Relaxed structures from a DFT study of Ni at the Σ3 (111)[1-10] symmetric tilt grain boundary in fcc Cu

They can include metastable forms and reference structures, such as a clean host or a free molecule. Learned potentials proposed many of the starting structures, and made any amorphous part.

A periodic cell (Cu143Ni), relaxed in r2SCAN with the first 12 atoms held:
144
Lattice="7.5851 -4.3793 0 7.5851 4.3793 0 0 0 24.7719" pbc="T T T"
Cu 5.057 -2.19 0
Cu 7.585 -2.19 0
Cu 10.113 -2.19 0
Cu 1.264 0 0
Cu 3.793 0 0
Cu 6.321 0 0
Cu 8.849 0 0
Cu 11.378 0 0
Cu 13.906 0 0
Cu 5.057 2.19 0
Cu 7.585 2.19 0
Cu 10.113 2.19 0
Cu 6.315 -2.916 2.069
Cu 8.844 -2.916 2.069
Cu 2.523 -0.726 2.069
Cu 5.051 -0.727 2.069
Cu 7.579 -0.727 2.068
Cu 10.107 -0.726 2.068
Cu 12.636 -0.726 2.068
Cu 3.787 1.463 2.069
Cu 6.315 1.463 2.068
Cu 8.844 1.463 2.069
Cu 11.372 1.463 2.068
Cu 7.579 3.653 2.069
Cu 7.574 -3.643 4.133
Cu 3.782 -1.454 4.132
Cu 6.31 -1.453 4.132
Cu 8.838 -1.453 4.132
Cu 11.367 -1.453 4.132
Cu 2.518 0.736 4.132
Cu 5.046 0.736 4.132
Cu 7.574 0.736 4.132
Cu 10.103 0.736 4.132
Cu 12.631 0.736 4.132
Cu 6.31 2.926 4.132
Cu 8.839 2.926 4.132
Cu 5.043 -2.182 6.197
Cu 7.571 -2.181 6.197
Cu 10.099 -2.181 6.196
Cu 1.25 0.008 6.197
Cu 3.779 0.008 6.197
Cu 6.307 0.008 6.197
Cu 8.835 0.009 6.197
Cu 11.363 0.009 6.197
Cu 13.892 0.008 6.197
Cu 5.042 2.198 6.197
Cu 7.571 2.198 6.196
Cu 10.1 2.198 6.197
Cu 6.305 -2.91 8.263
Cu 8.831 -2.909 8.261
Cu 2.51 -0.719 8.261
Cu 5.038 -0.719 8.261
Cu 7.567 -0.719 8.261
Cu 10.095 -0.718 8.261
Cu 12.624 -0.719 8.261
Cu 3.772 1.47 8.263
Cu 6.302 1.471 8.261
Cu 8.831 1.474 8.263
Cu 11.36 1.471 8.261
Cu 7.567 3.66 8.261
Cu 7.569 -3.639 10.329
Cu 3.77 -1.446 10.323
Cu 6.299 -1.447 10.323
Cu 8.826 -1.445 10.322
Cu 11.353 -1.446 10.322
Cu 2.499 0.74 10.329
Cu 5.032 0.743 10.323
Cu 7.562 0.746 10.322
Cu 10.09 0.746 10.323
Cu 12.62 0.743 10.323
Cu 6.297 2.933 10.322
Cu 8.826 2.941 10.329
Cu 5.025 -2.17 12.387
Cu 7.561 -2.183 12.387
Cu 10.08 -2.183 12.387
Ni 1.234 0.019 12.387
Cu 3.751 0.019 12.387
Cu 6.292 0.018 12.387
Cu 8.82 0.014 12.387
Cu 11.348 0.018 12.387
Cu 13.889 0.019 12.387
Cu 5.031 2.209 12.387
Cu 7.563 2.216 12.387
Cu 10.077 2.217 12.387
Cu 7.569 -3.64 14.444
Cu 2.5 0.74 14.444
Cu 8.827 2.941 14.444
Cu 3.771 -1.446 14.451
Cu 6.3 -1.447 14.451
Cu 8.827 -1.446 14.451
Cu 11.354 -1.447 14.451
Cu 5.032 0.742 14.45
Cu 7.563 0.745 14.451
Cu 10.091 0.746 14.45
Cu 12.621 0.743 14.451
Cu 6.298 2.933 14.451
Cu 6.306 -2.91 16.51
Cu 8.832 -2.909 16.511
Cu 2.511 -0.719 16.512
Cu 5.039 -0.72 16.512
Cu 7.568 -0.719 16.512
Cu 10.096 -0.718 16.512
Cu 12.625 -0.72 16.512
Cu 3.773 1.469 16.51
Cu 6.303 1.47 16.512
Cu 8.832 1.473 16.51
Cu 11.361 1.471 16.512
Cu 7.568 3.66 16.512
Cu 5.044 -2.182 18.576
Cu 7.571 -2.181 18.576
Cu 10.099 -2.181 18.576
Cu 1.25 0.008 18.576
Cu 3.779 0.008 18.576
Cu 6.307 0.008 18.575
Cu 8.835 0.009 18.576
Cu 11.364 0.009 18.575
Cu 13.892 0.008 18.576
Cu 5.042 2.198 18.576
Cu 7.571 2.198 18.576
Cu 10.1 2.198 18.576
Cu 7.574 -3.643 20.64
Cu 3.782 -1.453 20.64
Cu 6.31 -1.453 20.64
Cu 8.838 -1.453 20.641
Cu 11.366 -1.453 20.641
Cu 2.517 0.737 20.64
Cu 5.046 0.736 20.64
Cu 7.573 0.736 20.641
Cu 10.103 0.737 20.64
Cu 12.63 0.736 20.64
Cu 6.309 2.926 20.641
Cu 8.838 2.926 20.64
Cu 6.314 -2.916 22.703
Cu 8.843 -2.916 22.703
Cu 2.522 -0.726 22.703
Cu 5.05 -0.726 22.704
Cu 7.578 -0.726 22.704
Cu 10.107 -0.726 22.704
Cu 12.635 -0.726 22.704
Cu 3.786 1.464 22.703
Cu 6.314 1.464 22.704
Cu 8.843 1.464 22.703
Cu 11.371 1.464 22.704
Cu 7.579 3.653 22.703

A periodic cell (Cu143Ni), relaxed in r2SCAN with the first 12 atoms held:
144
Lattice="7.5851 -4.3793 0 7.5851 4.3793 0 0 0 24.7719" pbc="T T T"
Cu 5.057 -2.19 0
Cu 7.585 -2.19 0
Cu 10.113 -2.19 0
Cu 1.264 0 0
Cu 3.793 0 0
Cu 6.321 0 0
Cu 8.849 0 0
Cu 11.378 0 0
Cu 13.906 0 0
Cu 5.057 2.19 0
Cu 7.585 2.19 0
Cu 10.113 2.19 0
Cu 6.315 -2.916 2.069
Cu 8.843 -2.916 2.069
Cu 2.523 -0.726 2.069
Cu 5.051 -0.727 2.069
Cu 7.579 -0.726 2.069
Cu 10.107 -0.726 2.069
Cu 12.636 -0.726 2.068
Cu 3.787 1.463 2.069
Cu 6.315 1.463 2.068
Cu 8.843 1.463 2.068
Cu 11.372 1.464 2.068
Cu 7.579 3.653 2.069
Cu 7.574 -3.643 4.133
Cu 3.782 -1.453 4.132
Cu 6.311 -1.454 4.132
Cu 8.839 -1.453 4.133
Cu 11.367 -1.453 4.132
Cu 2.518 0.736 4.133
Cu 5.046 0.736 4.132
Cu 7.574 0.736 4.132
Cu 10.102 0.737 4.132
Cu 12.631 0.736 4.132
Cu 6.309 2.926 4.132
Cu 8.838 2.926 4.132
Cu 5.042 -2.181 6.196
Cu 7.572 -2.182 6.198
Cu 10.099 -2.181 6.198
Cu 1.249 0.009 6.198
Cu 3.778 0.009 6.198
Cu 6.306 0.008 6.196
Cu 8.834 0.009 6.195
Cu 11.362 0.009 6.195
Cu 13.891 0.009 6.195
Cu 5.04 2.197 6.198
Cu 7.569 2.199 6.195
Cu 10.098 2.201 6.198
Cu 6.304 -2.91 8.259
Cu 8.837 -2.912 8.267
Cu 2.509 -0.712 8.267
Cu 5.04 -0.72 8.259
Cu 7.569 -0.72 8.259
Cu 10.094 -0.717 8.258
Cu 12.62 -0.719 8.259
Cu 3.768 1.468 8.267
Cu 6.3 1.47 8.259
Cu 8.83 1.474 8.259
Cu 11.359 1.474 8.259
Cu 7.564 3.66 8.258
Cu 7.574 -3.636 10.319
Cu 8.832 -1.456 10.319
Cu 11.349 -1.456 10.318
Cu 3.763 -1.435 10.318
Cu 6.298 -1.446 10.318
Ni 2.505 0.744 10.315
Cu 5.021 0.744 10.318
Cu 7.562 0.744 10.318
Cu 10.091 0.744 10.318
Cu 12.619 0.744 10.318
Cu 6.298 2.933 10.318
Cu 8.832 2.944 10.318
Cu 5.025 -2.171 12.383
Cu 7.554 -2.171 12.383
Cu 10.085 -2.18 12.374
Cu 1.242 0.021 12.374
Cu 3.756 0.022 12.373
Cu 6.29 0.019 12.382
Cu 8.82 0.015 12.382
Cu 11.349 0.015 12.383
Cu 13.879 0.019 12.382
Cu 5.03 2.208 12.384
Cu 7.559 2.208 12.383
Cu 10.085 2.205 12.384
Cu 7.564 -3.637 14.449
Cu 3.772 -1.445 14.449
Cu 6.3 -1.447 14.448
Cu 8.829 -1.446 14.449
Cu 11.354 -1.447 14.449
Cu 2.506 0.743 14.446
Cu 5.034 0.741 14.449
Cu 7.563 0.743 14.449
Cu 10.092 0.744 14.448
Cu 12.62 0.743 14.449
Cu 6.298 2.932 14.448
Cu 8.827 2.934 14.449
Cu 6.304 -2.909 16.511
Cu 8.833 -2.909 16.511
Cu 2.511 -0.719 16.511
Cu 5.04 -0.72 16.512
Cu 7.568 -0.72 16.511
Cu 10.096 -0.719 16.513
Cu 12.625 -0.719 16.511
Cu 3.775 1.47 16.511
Cu 6.304 1.47 16.511
Cu 8.832 1.47 16.511
Cu 11.361 1.47 16.511
Cu 7.567 3.659 16.513
Cu 5.043 -2.181 18.576
Cu 7.571 -2.181 18.575
Cu 10.099 -2.181 18.576
Cu 1.25 0.008 18.576
Cu 3.779 0.008 18.576
Cu 6.307 0.009 18.576
Cu 8.834 0.008 18.576
Cu 11.364 0.009 18.577
Cu 13.892 0.009 18.576
Cu 5.042 2.198 18.575
Cu 7.571 2.197 18.577
Cu 10.099 2.198 18.575
Cu 7.574 -3.643 20.641
Cu 3.781 -1.453 20.641
Cu 6.31 -1.453 20.639
Cu 8.838 -1.453 20.641
Cu 11.366 -1.453 20.641
Cu 2.517 0.737 20.639
Cu 5.046 0.736 20.641
Cu 7.574 0.736 20.642
Cu 10.102 0.737 20.64
Cu 12.631 0.737 20.642
Cu 6.31 2.926 20.64
Cu 8.838 2.926 20.641
Cu 6.314 -2.915 22.704
Cu 8.843 -2.916 22.703
Cu 2.522 -0.726 22.704
Cu 5.051 -0.726 22.704
Cu 7.578 -0.726 22.704
Cu 10.107 -0.726 22.704
Cu 12.636 -0.726 22.703
Cu 3.786 1.463 22.704
Cu 6.314 1.464 22.704
Cu 8.843 1.464 22.704
Cu 11.371 1.464 22.704
Cu 7.579 3.653 22.703

A slab (Cu143Ni), relaxed in r2SCAN with the first 12 atoms held:
144
Lattice="7.5851 -4.3793 0 7.5851 4.3793 0 0 0 35.64" pbc="T T F"
Cu 5.057 -2.19 18.85
Cu 7.586 -2.19 18.85
Cu 10.114 -2.19 18.85
Cu 1.265 0 18.85
Cu 3.793 0 18.85
Cu 6.322 0 18.85
Cu 8.85 0 18.85
Cu 11.378 0 18.85
Cu 13.907 0 18.85
Cu 5.057 2.189 18.85
Cu 7.586 2.189 18.85
Cu 10.114 2.189 18.85
Cu 5.056 -2.189 6.488
Cu 7.586 -2.192 6.489
Cu 10.113 -2.192 6.489
Cu 1.265 -0.006 6.507
Cu 3.798 0.002 6.489
Cu 6.323 0.001 6.488
Cu 8.85 -0.006 6.489
Cu 11.377 0.001 6.488
Cu 13.902 0.003 6.489
Cu 5.059 2.19 6.489
Cu 7.59 2.192 6.507
Cu 10.11 2.192 6.506
Cu 7.588 -3.657 8.53
Cu 3.781 -1.458 8.53
Cu 6.319 -1.459 8.528
Cu 8.848 -1.461 8.528
Cu 11.376 -1.459 8.528
Cu 2.523 0.721 8.53
Cu 5.057 0.732 8.528
Cu 7.59 0.739 8.53
Cu 10.106 0.739 8.53
Cu 12.639 0.732 8.528
Cu 6.329 2.921 8.53
Ni 8.848 2.92 8.525
Cu 6.323 -2.92 10.585
Cu 8.85 -2.918 10.586
Cu 2.522 -0.734 10.577
Cu 5.055 -0.731 10.584
Cu 7.585 -0.728 10.584
Cu 10.113 -0.728 10.584
Cu 12.644 -0.731 10.585
Cu 3.791 1.459 10.584
Cu 6.32 1.459 10.586
Cu 8.85 1.468 10.577
Cu 11.379 1.459 10.586
Cu 7.592 3.645 10.576
Cu 5.057 -2.19 12.649
Cu 7.585 -2.189 12.649
Cu 10.113 -2.189 12.649
Cu 1.264 0 12.647
Cu 3.791 -0.001 12.646
Cu 6.321 0 12.649
Cu 8.849 0.002 12.646
Cu 11.378 0 12.649
Cu 13.908 -0.001 12.647
Cu 5.057 2.19 12.649
Cu 7.585 2.19 12.647
Cu 10.113 2.19 12.647
Cu 7.585 -3.649 14.714
Cu 3.792 -1.459 14.714
Cu 6.32 -1.459 14.714
Cu 8.849 -1.459 14.714
Cu 11.377 -1.459 14.714
Cu 2.527 0.73 14.714
Cu 5.056 0.73 14.714
Cu 7.584 0.731 14.714
Cu 10.113 0.731 14.714
Cu 12.641 0.73 14.714
Cu 6.32 2.92 14.714
Cu 8.848 2.92 14.714
Cu 6.319 -2.918 16.78
Cu 8.848 -2.918 16.779
Cu 2.527 -0.729 16.78
Cu 5.055 -0.729 16.78
Cu 7.583 -0.729 16.78
Cu 10.112 -0.729 16.78
Cu 12.64 -0.729 16.78
Cu 3.791 1.461 16.78
Cu 6.319 1.461 16.779
Cu 8.848 1.461 16.78
Cu 11.376 1.461 16.779
Cu 7.584 3.65 16.78
Cu 6.322 -2.92 20.921
Cu 8.85 -2.92 20.921
Cu 2.529 -0.73 20.921
Cu 5.058 -0.73 20.92
Cu 7.586 -0.73 20.921
Cu 10.115 -0.73 20.921
Cu 12.643 -0.73 20.92
Cu 3.794 1.459 20.921
Cu 6.322 1.459 20.921
Cu 8.85 1.459 20.921
Cu 11.379 1.459 20.921
Cu 7.586 3.649 20.921
Cu 7.587 -3.65 22.986
Cu 3.794 -1.461 22.986
Cu 6.323 -1.461 22.986
Cu 8.851 -1.461 22.986
Cu 11.38 -1.461 22.986
Cu 2.53 0.729 22.986
Cu 5.058 0.729 22.986
Cu 7.587 0.729 22.986
Cu 10.115 0.729 22.986
Cu 12.644 0.729 22.986
Cu 6.323 2.919 22.986
Cu 8.851 2.919 22.987
Cu 5.058 -2.19 25.052
Cu 7.587 -2.19 25.052
Cu 10.115 -2.19 25.052
Cu 1.266 -0.001 25.052
Cu 3.794 -0.001 25.052
Cu 6.322 -0.001 25.052
Cu 8.851 -0.001 25.052
Cu 11.379 -0.001 25.052
Cu 13.908 -0.001 25.052
Cu 5.058 2.189 25.052
Cu 7.586 2.189 25.052
Cu 10.115 2.189 25.052
Cu 6.32 -2.919 27.111
Cu 8.848 -2.919 27.111
Cu 2.527 -0.729 27.112
Cu 5.056 -0.729 27.111
Cu 7.584 -0.729 27.111
Cu 10.112 -0.729 27.111
Cu 12.641 -0.729 27.111
Cu 3.791 1.46 27.111
Cu 6.32 1.46 27.111
Cu 8.848 1.461 27.112
Cu 11.377 1.461 27.111
Cu 7.584 3.65 27.111
Cu 7.586 -3.65 29.154
Cu 3.794 -1.46 29.154
Cu 6.322 -1.46 29.153
Cu 8.851 -1.46 29.154
Cu 11.379 -1.46 29.153
Cu 2.53 0.729 29.154
Cu 5.058 0.729 29.154
Cu 7.586 0.729 29.154
Cu 10.115 0.729 29.154
Cu 12.643 0.729 29.153
Cu 6.322 2.919 29.154
Cu 8.851 2.919 29.154

A slab (Cu143Ni), relaxed in r2SCAN with the first 12 atoms held:
144
Lattice="7.5851 -4.3793 0 7.5851 4.3793 0 0 0 35.64" pbc="T T F"
Cu 5.057 -2.19 18.85
Cu 7.586 -2.19 18.85
Cu 10.114 -2.19 18.85
Cu 1.265 0 18.85
Cu 3.793 0 18.85
Cu 6.322 0 18.85
Cu 8.85 0 18.85
Cu 11.378 0 18.85
Cu 13.907 0 18.85
Cu 5.057 2.189 18.85
Cu 7.586 2.189 18.85
Cu 10.114 2.189 18.85
Cu 5.056 -2.189 6.481
Cu 7.584 -2.189 6.481
Cu 10.112 -2.189 6.481
Cu 1.263 0.001 6.481
Cu 3.791 0.001 6.481
Cu 6.32 0.001 6.481
Cu 8.848 0.001 6.481
Cu 11.377 0.001 6.481
Cu 13.905 0.001 6.481
Cu 5.056 2.191 6.481
Cu 7.584 2.191 6.481
Cu 10.112 2.191 6.481
Cu 7.583 -3.648 8.523
Cu 3.79 -1.458 8.523
Cu 6.319 -1.458 8.522
Cu 8.847 -1.458 8.523
Cu 11.375 -1.458 8.523
Cu 2.526 0.732 8.523
Cu 5.054 0.731 8.523
Cu 7.583 0.732 8.523
Cu 10.111 0.732 8.522
Cu 12.639 0.731 8.523
Cu 6.319 2.921 8.522
Cu 8.847 2.921 8.523
Cu 6.322 -2.92 10.582
Cu 8.85 -2.92 10.582
Cu 2.529 -0.73 10.582
Cu 5.058 -0.73 10.582
Cu 7.586 -0.73 10.582
Cu 10.115 -0.73 10.582
Cu 12.643 -0.73 10.582
Cu 3.794 1.459 10.582
Cu 6.322 1.459 10.582
Cu 8.85 1.459 10.582
Cu 11.379 1.459 10.582
Cu 7.586 3.649 10.582
Cu 5.057 -2.189 12.648
Cu 7.585 -2.189 12.648
Cu 10.114 -2.189 12.647
Cu 1.264 0 12.647
Cu 3.793 0 12.647
Cu 6.321 0 12.648
Cu 8.849 0 12.648
Cu 11.378 0 12.648
Cu 13.906 0 12.648
Cu 5.057 2.19 12.648
Cu 7.585 2.19 12.648
Cu 10.114 2.19 12.648
Cu 7.584 -3.648 14.714
Cu 3.791 -1.459 14.714
Cu 6.32 -1.459 14.714
Cu 8.848 -1.459 14.714
Cu 11.376 -1.459 14.714
Cu 2.527 0.731 14.714
Cu 5.055 0.731 14.714
Cu 7.584 0.731 14.714
Cu 10.112 0.731 14.714
Cu 12.64 0.731 14.714
Cu 6.32 2.921 14.714
Cu 8.848 2.921 14.714
Cu 6.319 -2.918 16.78
Cu 8.848 -2.919 16.779
Cu 2.527 -0.729 16.779
Cu 5.055 -0.729 16.78
Cu 7.584 -0.729 16.78
Cu 10.112 -0.729 16.78
Cu 12.64 -0.729 16.78
Cu 3.791 1.461 16.779
Cu 6.319 1.461 16.78
Cu 8.848 1.461 16.779
Cu 11.376 1.461 16.78
Cu 7.583 3.65 16.78
Cu 6.322 -2.92 20.921
Cu 8.85 -2.92 20.92
Cu 2.53 -0.731 20.92
Cu 5.058 -0.73 20.921
Cu 7.586 -0.73 20.921
Cu 10.115 -0.731 20.921
Cu 12.644 -0.73 20.921
Cu 3.795 1.459 20.92
Cu 6.323 1.459 20.921
Cu 8.851 1.458 20.921
Cu 11.379 1.458 20.921
Cu 7.587 3.649 20.921
Cu 7.585 -3.65 22.985
Cu 3.794 -1.462 22.985
Cu 6.322 -1.46 22.988
Cu 8.85 -1.46 22.985
Cu 11.381 -1.46 22.985
Cu 2.53 0.729 22.982
Cu 5.06 0.73 22.985
Cu 7.587 0.729 22.988
Cu 10.115 0.728 22.988
Cu 12.643 0.729 22.988
Cu 6.323 2.919 22.988
Cu 8.851 2.917 22.985
Cu 10.113 -2.188 25.045
Cu 1.263 0 25.045
Cu 3.794 -0.001 25.045
Cu 5.056 -2.189 25.055
Cu 7.585 -2.189 25.053
Cu 6.32 0.001 25.055
Cu 8.849 0 25.055
Cu 11.378 0 25.055
Cu 13.906 0.001 25.055
Cu 5.057 2.19 25.053
Cu 7.585 2.19 25.055
Cu 10.113 2.19 25.053
Cu 6.322 -2.919 27.116
Cu 8.851 -2.92 27.103
Cu 2.528 -0.726 27.103
Cu 5.055 -0.729 27.113
Cu 7.586 -0.73 27.116
Cu 10.113 -0.73 27.113
Cu 12.64 -0.73 27.116
Cu 3.789 1.459 27.103
Cu 6.319 1.46 27.116
Cu 8.849 1.462 27.116
Cu 11.377 1.462 27.116
Cu 7.586 3.651 27.113
Ni 2.531 0.729 29.075
Cu 7.606 -3.648 29.155
Cu 6.32 -1.459 29.156
Cu 8.859 -1.478 29.155
Cu 11.373 -1.477 29.155
Cu 3.784 -1.447 29.155
Cu 5.042 0.731 29.155
Cu 7.588 0.729 29.153
Cu 10.116 0.724 29.156
Cu 12.645 0.729 29.153
Cu 6.327 2.92 29.156
Cu 8.863 2.933 29.155
